Relaxed structures from a DFT study of the rock-salt TiN(001) / L12 Al3Sc(111) junction

They can include metastable forms and reference structures, such as a clean host or a free molecule. Learned potentials proposed many of the starting structures, and made any amorphous part.

One of the parted halves (50 N and 50 Ti atoms), relaxed in r2SCAN with the first 40 atoms held:
100
Lattice="5.8823 0 0 -2.9411 14.9891 0 0 0 34" pbc="T T F"
N 0 0 6.5
N 2.941 0 6.5
Ti 1.471 1.499 6.5
Ti 4.412 1.499 6.5
N 0 2.998 6.5
N 2.941 2.998 6.5
Ti 1.471 4.497 6.5
Ti 4.412 4.497 6.5
N 0 5.996 6.5
N 2.941 5.996 6.5
Ti -1.471 7.495 6.5
Ti 1.471 7.495 6.5
N 0 8.993 6.5
N 2.941 8.993 6.5
Ti -1.471 10.492 6.5
Ti 1.471 10.492 6.5
N 0 11.991 6.5
N 2.941 11.991 6.5
Ti -1.471 13.49 6.5
Ti 1.471 13.49 6.5
Ti 0 0 8.623
Ti 2.941 0 8.623
N 1.471 1.499 8.623
N 4.412 1.499 8.623
Ti 0 2.998 8.623
Ti 2.941 2.998 8.623
N 1.471 4.497 8.623
N 4.412 4.497 8.623
Ti 0 5.996 8.623
Ti 2.941 5.996 8.623
N -1.471 7.495 8.623
N 1.471 7.495 8.623
Ti 0 8.993 8.623
Ti 2.941 8.993 8.623
N -1.471 10.492 8.623
N 1.471 10.492 8.623
Ti 0 11.991 8.623
Ti 2.941 11.991 8.623
N -1.471 13.49 8.623
N 1.471 13.49 8.623
N 0 0 10.74
N 2.941 0 10.74
N 0 2.998 10.74
N 2.941 2.998 10.74
N 0 5.996 10.74
N 2.941 5.996 10.74
N 0 8.993 10.74
N 2.941 8.993 10.74
N 0 11.991 10.74
N 2.941 11.991 10.74
Ti 1.471 1.499 10.771
Ti 4.412 1.499 10.771
Ti 1.471 4.497 10.771
Ti 4.412 4.497 10.771
Ti -1.471 7.495 10.771
Ti 1.471 7.494 10.771
Ti -1.47 10.492 10.771
Ti 1.471 10.492 10.772
Ti -1.47 13.49 10.771
Ti 1.471 13.49 10.771
Ti 0 0 12.866
Ti 2.942 0 12.866
N 1.471 1.499 12.875
N 4.412 1.499 12.875
Ti 0 2.998 12.866
Ti 2.941 2.998 12.866
N 1.471 4.497 12.875
N 4.412 4.497 12.875
Ti 0 5.996 12.866
Ti 2.941 5.996 12.866
N -1.47 7.494 12.875
N 1.471 7.494 12.875
Ti 0 8.993 12.867
Ti 2.941 8.993 12.866
N -1.47 10.492 12.875
N 1.471 10.492 12.875
Ti 0.001 11.991 12.867
Ti 2.941 11.991 12.866
N -1.47 13.49 12.875
N 1.471 13.49 12.875
Ti 1.471 1.499 14.874
Ti 4.412 1.499 14.874
Ti 1.471 4.496 14.874
Ti 4.412 4.496 14.874
Ti -1.471 7.494 14.874
Ti 1.471 7.494 14.874
Ti -1.47 10.492 14.874
Ti 1.471 10.492 14.874
Ti -1.47 13.49 14.874
Ti 1.471 13.49 14.874
N 0 0 15.048
N 2.942 0 15.049
N 0 2.998 15.049
N 2.942 2.998 15.049
N 0 5.995 15.048
N 2.941 5.995 15.049
N 0 8.993 15.049
N 2.942 8.993 15.049
N 0.001 11.991 15.049
N 2.942 11.991 15.049

One of the parted halves (45 Al and 15 Sc atoms), relaxed in r2SCAN with the first 24 atoms held:
60
Lattice="5.8823 0 0 -2.9411 14.9891 0 0 0 34" pbc="T T F"
Sc -0.004 2.28 24.695
Al 2.937 2.28 24.695
Al 1.467 4.779 24.695
Al 4.408 4.779 24.695
Al -0.004 7.277 24.695
Sc 2.937 7.277 24.695
Al -1.474 9.775 24.695
Al 1.467 9.775 24.695
Sc -0.004 12.273 24.695
Al 2.937 12.273 24.695
Al -1.474 14.771 24.695
Al 1.467 14.771 24.695
Al 1.467 1.449 27.047
Al 4.408 1.449 27.047
Al -0.004 3.947 27.047
Sc 2.937 3.947 27.047
Al 1.467 6.445 27.047
Al 4.408 6.445 27.047
Sc -0.004 8.943 27.047
Al 2.937 8.943 27.047
Al -1.474 11.442 27.047
Al 1.467 11.442 27.047
Al -0.004 13.94 27.047
Sc 2.937 13.94 27.047
Al 2.944 2.242 17.493
Al 1.432 4.787 17.506
Al 4.448 4.784 17.501
Al 0.002 7.239 17.494
Al -1.509 9.783 17.507
Al 1.507 9.78 17.502
Al 2.943 12.235 17.494
Al -1.434 14.777 17.502
Al 1.432 14.779 17.507
Sc 0 2.266 17.65
Sc 2.941 7.263 17.649
Sc -0.001 12.259 17.65
Al 1.496 1.428 19.934
Al 4.382 1.428 19.934
Al -0.002 3.966 19.935
Al 1.441 6.424 19.933
Al 4.437 6.425 19.934
Al 2.939 8.963 19.935
Al -1.5 11.42 19.934
Al 1.496 11.421 19.934
Al -0.002 13.959 19.935
Sc 2.939 3.94 19.985
Sc -0.003 8.937 19.986
Sc 2.939 13.933 19.985
Al -0.003 0.616 22.327
Sc 2.938 0.612 22.319
Al 1.463 3.108 22.327
Al 4.413 3.108 22.327
Sc -0.003 5.608 22.319
Al 2.938 5.612 22.327
Al -1.478 8.104 22.327
Al 1.471 8.104 22.327
Al -0.003 10.609 22.328
Sc 2.938 10.604 22.319
Al -1.47 13.101 22.327
Al 1.463 13.1 22.327
